Relaxed point defects in Cu2GaAlO4 (P-3m1)

Each is one defect in a periodic cell, named by the atoms that it adds and removes. Nearby atoms may have rearranged, and its site needn't be the most stable one. Unless it was free, the lattice is the bulk crystal's, which may come from another functional.

One O vacancy (Al12Cu24Ga12O47), relaxed in r2SCAN:
95
Lattice="-8.7146 -5.0314 0 8.7146 -5.0314 0 0 0 11.3757" pbc="T T T"
Ga 0 -10.017 0.083
Ga -1.413 -7.57 0.083
Ga 1.413 -7.57 0.083
O -7.25 -5.87 1.042
O -4.354 -5.872 1.03
O -1.447 -5.859 1.042
O 1.447 -5.859 1.042
O 4.354 -5.872 1.03
O 7.25 -5.87 1.042
O -5.803 -3.365 1.042
O -2.905 -3.354 1.025
O 2.905 -3.354 1.025
O 5.803 -3.365 1.042
O 0 -3.35 1.03
Cu 0 -8.386 2.551
Cu -7.256 -5.856 2.888
Cu -4.355 -5.871 2.884
Cu -1.437 -5.872 2.888
Cu 1.437 -5.872 2.888
Cu 4.355 -5.871 2.884
Cu 7.256 -5.856 2.888
Cu -5.819 -3.367 2.888
Cu -2.905 -3.354 2.882
Cu 0 -3.351 2.884
Cu 2.905 -3.354 2.882
Cu 5.819 -3.367 2.888
O 0 -8.386 4.658
O -7.259 -5.87 4.74
O -4.356 -5.871 4.742
O -1.451 -5.867 4.74
O 1.451 -5.867 4.74
O 4.356 -5.871 4.742
O 7.259 -5.87 4.74
O -5.808 -3.357 4.74
O -2.905 -3.354 4.742
O 0 -3.353 4.742
O 2.905 -3.354 4.742
O 5.808 -3.357 4.74
Al 0 -10.044 5.656
Al -1.436 -7.556 5.656
Al 1.436 -7.556 5.656
Al -4.354 -7.546 5.693
Al 4.354 -7.546 5.693
Al -5.812 -5.03 5.693
Al -2.904 -5.035 5.693
Al 0 -5.034 5.693
Al 2.904 -5.035 5.693
Al 5.812 -5.03 5.693
Al -1.45 -2.513 5.693
Al 1.45 -2.513 5.693
O -1.443 -9.219 6.629
O 1.443 -9.219 6.629
O -5.81 -6.707 6.638
O -2.899 -6.712 6.638
O 0 -6.72 6.629
O 2.899 -6.712 6.638
O 5.81 -6.707 6.638
O -4.359 -4.193 6.638
O -1.451 -4.194 6.638
O 1.451 -4.194 6.638
O 4.359 -4.193 6.638
O 0 -1.67 6.638
Cu -1.425 -9.208 8.503
Cu 1.425 -9.208 8.503
Cu -5.81 -6.703 8.493
Cu -2.876 -6.725 8.504
Cu 0 -6.741 8.503
Cu 2.876 -6.725 8.504
Cu 5.81 -6.703 8.493
Cu -4.362 -4.196 8.493
Cu -1.447 -4.196 8.493
Cu 1.447 -4.196 8.493
Cu 4.362 -4.196 8.493
Cu 0 -1.644 8.504
O -5.807 -6.706 10.345
O 5.807 -6.706 10.345
O -4.358 -4.197 10.345
O -1.449 -4.191 10.345
O 1.449 -4.191 10.345
O 4.358 -4.197 10.345
O -1.437 -9.215 10.375
O 1.437 -9.215 10.375
O -2.875 -6.726 10.366
O 0 -6.727 10.375
O 2.875 -6.726 10.366
O 0 -1.643 10.366
Ga -4.35 -7.547 11.37
Ga 4.35 -7.547 11.37
Ga -5.805 -5.034 11.373
Ga -2.902 -5.037 11.37
Ga 0 -5.026 11.373
Ga 2.902 -5.037 11.37
Ga 5.805 -5.034 11.373
Ga -1.449 -2.51 11.37
Ga 1.449 -2.51 11.37
